Relaxed surfaces of Pb6S5 (C2/m)

Miller indices refer to the conventional cell with roughly a = 7.2 Å, b = 12.5 Å, c = 7.3 Å, beta = 109.4°. A slab's termination, or an adsorbate's site, needn't be the most stable one. Unless it was free, the lattice is the bulk crystal's, which may come from another functional.

A (131) slab (24 Pb and 20 S atoms), relaxed in r2SCAN+rVV10 with the first 22 atoms held:
44
Lattice="9.2636 0 0 -3.7713 11.0653 0 0 0 23.4379" pbc="T T F"
Pb 2.665 10.181 10.133
Pb 2.721 1.021 10.236
S 7.268 5.541 10.195
S 9.219 0.031 10.265
S 5.554 1.893 10.32
Pb -0.879 2.844 10.257
Pb 4.438 4.59 10.258
Pb 0.837 6.413 10.279
S 3.603 7.403 10.25
S -0.107 9.25 10.258
Pb 6.385 8.318 10.382
Pb 1.752 3.741 13.055
S 2.583 10.166 13.118
S 2.689 0.963 13.173
S 8.243 2.809 13.18
S 4.534 4.656 13.188
Pb 7.3 5.646 13.159
S 0.869 6.518 13.243
Pb 3.699 7.469 13.18
Pb -0.248 9.215 13.181
Pb 5.416 11.038 13.202
Pb 5.471 1.878 13.305
S 2.676 0.843 7.45
Pb -1.893 5.575 7.414
Pb 0.017 0.029 7.504
S 8.248 2.735 7.505
S 4.525 4.716 7.464
S 0.855 6.45 7.537
Pb 3.701 7.349 7.49
Pb 5.59 1.707 7.571
Pb 0.207 9.388 7.552
Pb 1.801 3.747 7.695
S -2.827 8.3 7.691
S 1.7 3.76 15.747
Pb 6.336 8.312 15.743
Pb 2.627 0.965 15.934
Pb 7.93 2.671 15.886
Pb 4.436 4.71 15.947
S 7.282 5.609 15.901
S -0.111 9.325 15.933
Pb 2.547 10.352 15.867
S -0.031 0.151 15.988
Pb 0.767 6.484 16.024
S 3.612 7.343 15.974

A (021) slab (18 Pb and 15 S atoms), relaxed in r2SCAN+rVV10:
33
Lattice="7.1313 0 0 -1.187 9.1873 0 0 0 27.4156" pbc="T T F"
Pb 4.815 4.289 7.505
S 3.734 6.688 7.671
Pb 3.72 0.432 8.116
S 2.573 2.997 8.328
S 0.311 8.422 8.937
Pb 1.485 5.807 8.987
Pb 0.035 1.695 9.427
S 5.949 4.357 10.021
Pb 4.574 6.989 10.324
S 4.758 0.6 10.694
Pb 3.462 3.316 11.087
Pb 1.248 8.278 11.668
S 1.111 1.724 11.9
Pb 0.081 4.531 12.641
S 5.971 7.074 13.03
Pb 6.02 0.634 13.484
S 4.753 3.281 13.708
Pb 3.485 5.927 13.932
S 2.347 8.675 14.386
Pb 2.293 2.03 14.774
S 1.263 4.837 15.516
Pb -0.061 7.471 15.748
Pb 6.044 3.245 16.328
S 4.747 5.962 16.722
Pb 3.745 8.759 17.091
S 3.556 2.204 17.394
Pb 2.339 4.866 17.988
Pb 0.889 0.754 18.428
S 0.876 7.326 18.479
S -0.199 3.564 19.087
Pb 5.786 6.129 19.299
S 4.584 9.06 19.745
Pb 4.69 2.272 19.911

A (010) slab (24 Pb and 20 S atoms), relaxed in r2SCAN+rVV10:
44
Lattice="8.2953 0 0 -0.1237 11.6897 0 0 0 26.7783" pbc="T T F"
S 4.086 5.845 7.198
Pb 4.172 2.943 7.354
Pb 3.999 8.747 7.354
Pb 5.875 0.005 8.948
Pb 2.297 11.684 8.948
Pb 2.074 5.812 9.103
Pb 6.097 5.877 9.103
S 6.119 2.95 9.17
S 2.052 8.74 9.17
S 2.297 2.892 9.278
S 5.875 8.798 9.278
S 4.148 0 11.023
S 4.086 5.845 11.002
Pb 4.203 2.916 11.275
Pb 3.968 8.773 11.275
S 0 0 11.448
Pb 8.206 2.842 11.508
S -0.062 5.845 11.455
Pb -0.034 8.848 11.508
Pb 6.37 0.299 13.389
S 1.99 3.052 13.389
Pb 6.256 5.819 13.389
Pb 1.915 5.871 13.389
S 6.181 8.637 13.389
Pb 1.801 11.391 13.389
S 0 0 15.33
Pb 8.206 2.842 15.27
S -0.062 5.845 15.323
Pb -0.034 8.848 15.27
Pb 4.203 2.916 15.503
Pb 3.968 8.773 15.503
S 4.148 0 15.755
S 4.086 5.845 15.776
S 2.297 2.892 17.5
S 5.875 8.798 17.5
S 6.119 2.95 17.608
S 2.052 8.74 17.608
Pb 2.074 5.812 17.676
Pb 6.097 5.877 17.676
Pb 5.875 0.005 17.83
Pb 2.297 11.684 17.83
Pb 4.172 2.943 19.424
Pb 3.999 8.747 19.424
S 4.086 5.845 19.58
